Relaxed structures: Zr3NbCo8

The amount of Ta in Zr3NbCo8 was varied, by putting it in place of one Zr atom (next to 12 Co, 1 Nb and 3 Zr) in cells of 36 and 24 atoms. In each cell the atoms and the lattice relaxed.

Zr3NbCo8 (R3m), relaxed in PBEsol:
{"group": "R3m", "cell": {"a": 4.782, "c": 23.443}, "sites": [["Co", "3a", 0, 0, 0.1858], ["Co", "3a", 0, 0, 0.6857], ["Co", "9b", 0.0009, 0.5004, 0.9369], ["Co", "9b", 0.1675, 0.3349, 0.768], ["Nb", "3a", 0, 0, 0.3727], ["Zr", "3a", 0, 0, 0.4965], ["Zr", "3a", 0, 0, 0.8736], ["Zr", "3a", 0, 0, 0.9998]]}

Zr3NbCo8 (R3m), relaxed in r2SCAN+rVV10:
{"group": "R3m", "cell": {"a": 4.793, "c": 23.497}, "sites": [["Co", "3a", 0, 0, 0.3143], ["Co", "3a", 0, 0, 0.8142], ["Co", "9b", 0.0015, 0.5008, 0.5654], ["Co", "9b", 0.1672, 0.3343, 0.3964], ["Nb", "3a", 0, 0, 0.6272], ["Zr", "3a", 0, 0, 0.0003], ["Zr", "3a", 0, 0, 0.1265], ["Zr", "3a", 0, 0, 0.5034]]}

Zr3NbCo8 (R3m), relaxed in HSE06:
{"group": "R3m", "cell": {"a": 4.789, "c": 23.487}, "sites": [["Co", "3a", 0, 0, 0.1856], ["Co", "3a", 0, 0, 0.6858], ["Co", "9b", 0.0009, 0.5004, 0.9372], ["Co", "9b", 0.1676, 0.3351, 0.7677], ["Nb", "3a", 0, 0, 0.373], ["Zr", "3a", 0, 0, 0.0003], ["Zr", "3a", 0, 0, 0.4958], ["Zr", "3a", 0, 0, 0.8737]]}

Zr3NbCo8 (R3m), relaxed in HSE12 (doubtful: this method may have relaxed the cell to another structure than the given one):
{"group": "R3m", "cell": {"a": 4.795, "c": 23.562}, "sites": [["Co", "3a", 0, 0, 0.3138], ["Co", "3a", 0, 0, 0.8136], ["Co", "9b", 0.004, 0.502, 0.0624], ["Co", "9b", 0.1688, 0.3375, 0.898], ["Nb", "3a", 0, 0, 0.6349], ["Zr", "3a", 0, 0, 0.1232], ["Zr", "3a", 0, 0, 0.5094], ["Zr", "3a", 0, 0, 0.9954]]}

Ta substituting for Zr (next to 12 Co, 1 Nb and 3 Zr) in Zr3NbCo8 (R3m), 11.1% Ta, relaxed in r2SCAN:
36
Lattice="7.1979 4.1557 0.0006 7.1978 -4.1556 0.0003 -2.3998 -1.3855 -7.8349" pbc="T T T"
Zr -2.383 -1.376 -7.833
Co 0.001 0.001 -7.385
Co 4.797 0 -7.386
Co 9.597 -0.001 -7.385
Nb 4.78 -2.759 -6.904
Nb 2.417 1.396 -6.886
Nb 7.199 1.363 -6.904
Co 2.402 -2.763 -5.456
Co -1.203 -0.694 -5.459
Co 6.006 -0.694 -5.456
Co 7.228 -2.771 -5.433
Co 1.215 -0.666 -5.434
Co 3.584 -0.671 -5.433
Co 8.408 -0.716 -5.433
Co 10.782 -0.721 -5.433
Co 4.767 1.387 -5.433
Zr 4.802 -2.773 -4.003
Ta 2.396 1.384 -4.034
Zr 7.197 1.389 -4.003
Co 7.23 -1.405 -3.467
Co 2.399 -1.347 -3.468
Co 4.766 2.752 -3.469
Zr 0.014 0.008 -2.975
Zr 4.786 0.006 -2.981
Zr 9.596 -0.014 -2.981
Co 3.594 -2.074 -1.476
Co 6.003 -2.076 -1.476
Co 8.407 -2.083 -1.519
Co 2.399 0.011 -1.519
Co 7.199 -0.006 -1.475
Co 11.994 -0.006 -1.482
Co 3.588 2.071 -1.528
Co 5.992 2.079 -1.482
Co 8.401 2.081 -1.476
Zr 4.777 0.016 -0.002
Zr 9.6 -0.027 -0.001

Ta substituting for Zr (next to 12 Co, 1 Nb and 3 Zr) in Zr3NbCo8 (R3m), 11.1% Ta, relaxed in PBEsol:
36
Lattice="7.1611 4.1345 0.0003 7.1612 -4.1346 0.0001 -2.3873 -1.3783 -7.7951" pbc="T T T"
Co -0.001 -0.001 -7.351
Co 4.776 -0.002 -7.349
Co 9.548 0.002 -7.349
Nb 4.767 -2.752 -6.87
Nb 7.162 1.37 -6.87
Nb 2.395 1.382 -6.847
Co 7.188 -2.756 -5.408
Co 2.388 -2.748 -5.424
Co -1.199 -0.692 -5.428
Co 1.208 -0.666 -5.408
Co 3.566 -0.668 -5.406
Co 5.975 -0.692 -5.424
Co 8.366 -0.712 -5.406
Co 10.73 -0.714 -5.406
Co 4.747 1.38 -5.406
Zr 4.775 -2.757 -3.981
Ta 2.387 1.378 -4.006
Zr 7.161 1.379 -3.981
Co 4.744 2.739 -3.451
Co 7.192 -1.397 -3.45
Co 2.386 -1.342 -3.45
Zr 0.014 0.008 -2.963
Zr 4.761 0.006 -2.964
Zr 9.548 -0.014 -2.964
Co 3.577 -2.063 -1.474
Co 5.972 -2.066 -1.474
Co 8.362 -2.072 -1.507
Co 2.386 0.009 -1.507
Co 7.163 -0.006 -1.473
Co 11.933 -0.006 -1.477
Co 3.571 2.062 -1.515
Co 5.962 2.068 -1.477
Co 8.358 2.07 -1.473
Zr 0.006 0.003 -0.002
Zr 4.763 0.011 -0.003
Zr 9.552 -0.015 -0.003

Ta substituting for Zr (next to 12 Co, 1 Nb and 3 Zr) in Zr3NbCo8 (R3m), 11.1% Ta, relaxed in r2SCAN+rVV10:
36
Lattice="7.1767 4.1434 0.0006 7.1767 -4.1435 0.0003 -2.3927 -1.3814 -7.8116" pbc="T T T"
Co 0.001 0 -7.363
Co 4.783 0 -7.364
Co 9.568 -0.001 -7.364
Nb 4.768 -2.752 -6.881
Nb 2.408 1.39 -6.863
Nb 7.177 1.362 -6.881
Co 2.395 -2.755 -5.439
Co 7.206 -2.762 -5.418
Co -1.2 -0.693 -5.442
Co 1.211 -0.665 -5.418
Co 3.573 -0.669 -5.418
Co 5.988 -0.692 -5.439
Co 8.383 -0.714 -5.417
Co 10.751 -0.718 -5.417
Co 4.754 1.383 -5.417
Zr 4.787 -2.764 -3.988
Ta 2.39 1.38 -4.015
Zr 7.176 1.384 -3.988
Co 7.209 -1.401 -3.457
Co 2.391 -1.343 -3.458
Co 4.752 2.743 -3.459
Zr 0.012 0.007 -2.967
Zr 4.773 0.005 -2.973
Zr 9.568 -0.012 -2.973
Co 3.583 -2.067 -1.472
Co 5.986 -2.07 -1.473
Co 8.382 -2.077 -1.514
Co 2.392 0.011 -1.515
Co 7.178 -0.007 -1.472
Co 11.959 -0.006 -1.478
Co 3.578 2.066 -1.522
Co 5.974 2.073 -1.478
Co 8.377 2.075 -1.472
Zr 0.015 0.009 -0.001
Zr 4.764 0.015 -0.004
Zr 9.572 -0.025 -0.004

Ta substituting for Zr (next to 12 Co, 1 Nb and 3 Zr) in Zr3NbCo8 (R3m), 11.1% Ta, relaxed in HSE06 (doubtful: the cells may differ in a second way, such as a distortion that only some of them made, so their differences needn't come from the stated change):
36
Lattice="7.1866 4.1492 0.0105 7.1885 -4.1524 0.0053 -2.4041 -1.388 -7.8222" pbc="T T T"
Zr 7.178 -1.651 -7.767
Zr 2.161 -1.26 -7.772
Zr -2.181 -1.259 -7.71
Co 4.769 -0.002 -7.385
Co 9.571 -0.021 -7.38
Co -0.004 -0.003 -7.303
Nb 4.541 -2.627 -6.974
Nb 7.184 1.094 -6.968
Nb 2.605 1.504 -6.921
Co 2.387 -2.763 -5.464
Co 5.99 -0.704 -5.459
Co 7.257 -2.791 -5.365
Co -1.155 -0.667 -5.397
Co 3.581 -0.68 -5.418
Co 8.39 -0.711 -5.413
Co 10.77 -0.722 -5.409
Co 1.213 -0.622 -5.37
Co 4.762 1.387 -5.414
Zr 4.851 -2.789 -4.091
Ta 2.317 1.338 -4.064
Zr 7.198 1.444 -4.086
Co 2.41 -1.37 -3.453
Co 4.733 2.733 -3.453
Co 7.206 -1.38 -3.448
Zr 4.798 -0.005 -2.968
Zr 9.584 0.005 -2.963
Zr -0.044 -0.025 -2.838
Co 8.39 -2.085 -1.56
Co 2.392 0.007 -1.565
Co 3.579 2.066 -1.555
Co 5.966 -2.063 -1.457
Co 8.385 2.046 -1.452
Co 5.993 2.075 -1.454
Co 3.588 -2.097 -1.445
Co 7.167 0.003 -1.44
Co 11.982 0.001 -1.449

Ta substituting for Zr (next to 12 Co, 1 Nb and 3 Zr) in Zr3NbCo8 (R3m), 16.7% Ta, relaxed in r2SCAN:
24
Lattice="4.793 0 0 2.3965 4.1508 0 -2.3965 -1.3836 15.6562" pbc="T T T"
Zr 0 0 0.041
Co 2.396 1.384 0.462
Nb 4.793 2.767 0.963
Co 1.204 0.695 2.432
Co 3.589 0.695 2.432
Co 2.396 2.761 2.432
Ta 4.793 2.767 3.778
Co 0 0 4.368
Zr 2.396 1.384 4.835
Co 4.793 1.396 6.306
Co 3.606 3.453 6.306
Co 5.98 3.453 6.306
Zr 2.396 1.384 7.807
Co 4.793 2.767 8.269
Nb 0 0 8.708
Co 2.396 0.005 10.2
Co 1.203 2.073 10.2
Co 3.59 2.073 10.2
Zr 0 0 11.643
Co 2.396 1.384 12.192
Zr 4.793 2.767 12.704
Co 1.201 0.694 14.184
Co 3.592 0.694 14.184
Co 2.396 2.764 14.184

Ta substituting for Zr (next to 12 Co, 1 Nb and 3 Zr) in Zr3NbCo8 (R3m), 16.7% Ta, relaxed in PBEsol:
24
Lattice="4.769 0 0 2.3845 4.1301 0 -2.3845 -1.3767 15.5782" pbc="T T T"
Zr 0 0 0.031
Co 2.385 1.377 0.457
Nb 4.769 2.753 0.961
Co 1.196 0.69 2.416
Co 3.573 0.69 2.416
Co 2.384 2.749 2.416
Ta 4.769 2.753 3.771
Co 0 0 4.346
Zr 2.384 1.377 4.811
Co 4.769 1.386 6.275
Co 3.585 3.437 6.275
Co 5.953 3.437 6.275
Zr 2.384 1.377 7.767
Co 4.769 2.753 8.225
Nb 0 0 8.676
Co 2.385 0.006 10.151
Co 1.197 2.062 10.151
Co 3.572 2.062 10.151
Zr 0 0 11.591
Co 2.385 1.377 12.131
Zr 4.769 2.753 12.637
Co 1.196 0.69 14.111
Co 3.573 0.69 14.111
Co 2.385 2.749 14.111

Ta substituting for Zr (next to 12 Co, 1 Nb and 3 Zr) in Zr3NbCo8 (R3m), 16.7% Ta, relaxed in r2SCAN+rVV10:
24
Lattice="4.7789 0 0 2.3894 4.1386 0 -2.3894 -1.3795 15.6101" pbc="T T T"
Zr 0 0 0.036
Co 2.389 1.38 0.46
Nb 4.779 2.759 0.963
Co 1.199 0.693 2.423
Co 3.579 0.693 2.423
Co 2.389 2.754 2.423
Ta 4.779 2.759 3.776
Co 0 0 4.354
Zr 2.389 1.38 4.82
Co 4.779 1.391 6.287
Co 3.594 3.443 6.287
Co 5.964 3.443 6.287
Zr 2.389 1.38 7.782
Co 4.779 2.759 8.244
Nb 0 0 8.688
Co 2.389 0.005 10.17
Co 1.199 2.067 10.17
Co 3.58 2.067 10.17
Zr 0 0 11.613
Co 2.389 1.38 12.156
Zr 4.779 2.759 12.664
Co 1.198 0.692 14.142
Co 3.581 0.692 14.142
Co 2.389 2.755 14.142

Ta substituting for Zr (next to 12 Co, 1 Nb and 3 Zr) in Zr3NbCo8 (R3m), 16.7% Ta, relaxed in HSE06 (doubtful: the cells may differ in a second way, such as a distortion that only some of them made, so their differences needn't come from the stated change):
24
Lattice="4.7745 0 0 2.3872 4.1348 0 -2.3872 -1.3783 15.6567" pbc="T T T"
Zr 0 0 0.141
Co 2.387 1.378 0.457
Nb 4.774 2.757 0.828
Co 1.212 0.7 2.454
Co 3.562 0.7 2.454
Co 2.387 2.735 2.454
Ta 4.774 2.757 3.635
Co 0 0 4.399
Zr 2.387 1.378 4.85
Co 4.774 1.407 6.339
Co 3.606 3.431 6.339
Co 5.943 3.431 6.339
Zr 2.387 1.378 7.842
Co 4.774 2.757 8.299
Nb 0 0 8.638
Co 2.387 0 10.205
Co 1.193 2.068 10.205
Co 3.581 2.068 10.205
Zr 0 0 11.574
Co 2.387 1.378 12.186
Zr 4.774 2.757 12.757
Co 1.187 0.685 14.179
Co 3.587 0.685 14.179
Co 2.387 2.764 14.179

Ta substituting for Zr (next to 12 Co, 1 Nb and 3 Zr) in Zr3NbCo8 (R3m), 16.7% Ta, relaxed in HSE12 (doubtful: this method may have relaxed the cell to another structure than the given one):
24
Lattice="4.779 0 0 2.3895 4.1387 0 -2.3895 -1.3796 15.6739" pbc="T T T"
Zr 0 0 0.181
Co 2.39 1.38 0.462
Nb 4.779 2.759 0.768
Co 1.222 0.705 2.467
Co 3.558 0.705 2.467
Co 2.39 2.728 2.467
Ta 4.779 2.759 3.603
Co 0 0 4.408
Zr 2.39 1.38 4.879
Co 4.779 1.419 6.349
Co 3.618 3.429 6.349
Co 5.94 3.429 6.349
Zr 2.39 1.38 7.91
Co 4.779 2.759 8.298
Nb 0 0 8.556
Co 2.39 -0.016 10.226
Co 1.181 2.077 10.226
Co 3.598 2.077 10.226
Zr 0 0 11.526
Co 2.39 1.38 12.212
Zr 4.779 2.759 12.792
Co 1.179 0.681 14.205
Co 3.6 0.681 14.205
Co 2.39 2.777 14.205
